Relaxed structures from a DFT study of gaseous CF3CH=CHCF3; name: (E)-1,1,1,4,4,4-hexafluoro-2-butene

They can include metastable forms and fragments. An ion may have rearranged or come apart. Learned potentials proposed many of the starting structures.

The neutral form of the molecule with SMILES FC(F)(F)/C=C/C(F)(F)F (4 C, 6 F and 2 H atoms, singlet), relaxed in ωB97X-D3(BJ):
12
pbc="F F F"
F -2.759 0.65 -0.106
C -1.867 -0.306 -0.419
F -2.175 -0.751 -1.65
F -2.043 -1.323 0.437
C -0.471 0.245 -0.391
C 0.471 -0.245 0.392
C 1.867 0.306 0.419
F 2.759 -0.65 0.104
F 2.043 1.323 -0.437
F 2.176 0.751 1.65
H -0.294 1.076 -1.064
H 0.294 -1.075 1.065

The cation of the molecule with SMILES FC(F)(F)/C=C/C(F)(F)F (4 C, 6 F and 2 H atoms, charge +1, doublet), relaxed in ωB97X-D3(BJ):
12
pbc="F F F"
F -2.11 -0.816 -0.951
C -1.983 0.096 0
F -2.669 -0.252 1.067
F -2.38 1.284 -0.454
C -0.512 0.312 0.373
C 0.526 -0.146 -0.441
C 1.971 -0.235 0.063
F 2.584 0.792 -0.522
F 2.503 -1.377 -0.316
F 2.031 -0.107 1.379
H -0.313 0.874 1.286
H 0.352 -0.425 -1.482

The anion of the molecule with SMILES FC(F)(F)/C=C/C(F)(F)F (4 C, 6 F and 2 H atoms, charge -1, doublet), relaxed in ωB97X-D3(BJ):
12
pbc="F F F"
F -2.509 -1.115 -0.201
C -1.904 0.125 0.081
F -2.158 0.833 -1.066
F -2.726 0.644 1.046
C -0.517 0.096 0.474
C 0.517 -0.096 -0.474
C 1.904 -0.125 -0.081
F 2.158 -0.832 1.066
F 2.726 -0.645 -1.046
F 2.51 1.116 0.2
H -0.346 -0.063 1.531
H 0.346 0.063 -1.531

The neutral form of the molecule with SMILES F[C](F)/C=C/C(F)(F)F (4 C, 5 F and 2 H atoms, doublet), relaxed in ωB97X-D3(BJ):
11
pbc="F F F"
F 2.383 0.28 1.317
C 1.772 0.958 0.371
F 2.478 2.002 -0.004
C 0.558 0.628 -0.156
C -0.174 -0.471 0.253
C -1.505 -0.795 -0.328
F -1.857 0.042 -1.321
F -2.481 -0.739 0.604
F -1.533 -2.048 -0.832
H 0.182 1.286 -0.929
H 0.177 -1.143 1.025

The cation of the molecule with SMILES F[C](F)/C=C/C(F)(F)F (4 C, 5 F and 2 H atoms, charge +1, singlet), relaxed in ωB97X-D3(BJ):
11
pbc="F F F"
F 2.305 0.229 1.31
C 1.781 0.924 0.395
F 2.474 1.913 0.043
C 0.531 0.642 -0.194
C -0.168 -0.425 0.238
C -1.531 -0.79 -0.344
F -1.884 0.043 -1.316
F -2.422 -0.732 0.64
F -1.457 -2.027 -0.821
H 0.186 1.309 -0.976
H 0.186 -1.087 1.025

The anion of the molecule with SMILES F[C](F)/C=C/C(F)(F)F (4 C, 5 F and 2 H atoms, charge -1, singlet), relaxed in ωB97X-D3(BJ):
11
pbc="F F F"
F 2.432 0.404 1.402
C 1.824 0.88 0.288
F 2.644 1.806 -0.285
C 0.589 0.584 -0.111
C -0.369 -0.288 0.494
C -1.487 -0.736 -0.272
F -2.095 0.237 -1.037
F -2.478 -1.31 0.485
F -1.272 -1.75 -1.26
H 0.293 1.11 -1.015
H -0.08 -0.937 1.311

The neutral form of the molecule with SMILES [CH]=CC(F)(F)F (3 C, 3 F and 2 H atoms, doublet), relaxed in ωB97X-D3(BJ):
8
pbc="F F F"
C 1.453 0.577 0.526
C 0.581 0.32 -0.405
C -0.756 -0.322 -0.124
F -1.765 0.473 -0.527
F -0.941 -0.582 1.178
F -0.881 -1.484 -0.791
H 1.556 0.468 1.596
H 0.754 0.55 -1.454

The cation of the molecule with SMILES [CH]=CC(F)(F)F (3 C, 3 F and 2 H atoms, charge +1, singlet), relaxed in ωB97X-D3(BJ):
8
pbc="F F F"
C 1.219 0.726 0.604
C 0.496 0.362 -0.352
C -0.817 -0.518 -0.115
F -1.821 0.167 -0.602
F -0.981 -0.742 1.174
F -0.636 -1.641 -0.765
H 1.825 1.026 1.451
H 0.716 0.62 -1.395

The anion of the molecule with SMILES [CH]=CC(F)(F)F (3 C, 3 F and 2 H atoms, charge -1, singlet), relaxed in ωB97X-D3(BJ):
8
pbc="F F F"
C 1.585 0.7 0.505
C 0.627 0.357 -0.381
C -0.672 -0.312 -0.1
F -1.767 0.425 -0.504
F -0.91 -0.612 1.197
F -0.831 -1.504 -0.778
H 1.251 0.397 1.519
H 0.716 0.55 -1.457

The neutral form of the molecule with SMILES FC(F)(F)/[C]=C/C(F)(F)F (4 C, 6 F and 1 H atoms, doublet), relaxed in ωB97X-D3(BJ):
11
pbc="F F F"
F 2.319 -1.102 0.231
C 2.006 0.151 -0.154
F 2.611 1 0.685
F 2.517 0.34 -1.376
C 0.533 0.355 -0.15
C -0.508 -0.367 0.142
C -1.922 0.145 0.052
F -1.986 1.41 -0.372
F -2.518 0.079 1.255
F -2.642 -0.613 -0.792
H -0.409 -1.399 0.479

The cation of the molecule with SMILES FC(F)(F)/[C]=C/C(F)(F)F (4 C, 6 F and 1 H atoms, charge +1, singlet), relaxed in ωB97X-D3(BJ):
11
pbc="F F F"
F -1.848 -0.172 1.35
C -1.985 0.358 0.14
F -2.78 -0.359 -0.613
F -2.384 1.604 0.2
C -0.551 0.284 -0.376
C 0.657 0.174 -0.703
C 1.756 -0.483 0.247
F 1.204 -0.869 1.378
F 2.252 -1.507 -0.406
F 2.664 0.439 0.459
H 1.017 0.531 -1.677

The anion of the molecule with SMILES FC(F)(F)/[C]=C/C(F)(F)F (4 C, 6 F and 1 H atoms, charge -1, singlet), relaxed in ωB97X-D3(BJ):
11
pbc="F F F"
F 1.794 -1.577 0.43
C 1.898 -0.262 -0.018
F 2.746 0.308 0.89
F 2.616 -0.384 -1.174
C 0.672 0.542 -0.212
C -0.457 -0.112 0.067
C -1.802 0.517 -0.071
F -1.813 1.79 -0.487
F -2.505 0.499 1.108
F -2.606 -0.174 -0.945
H -0.544 -1.147 0.413
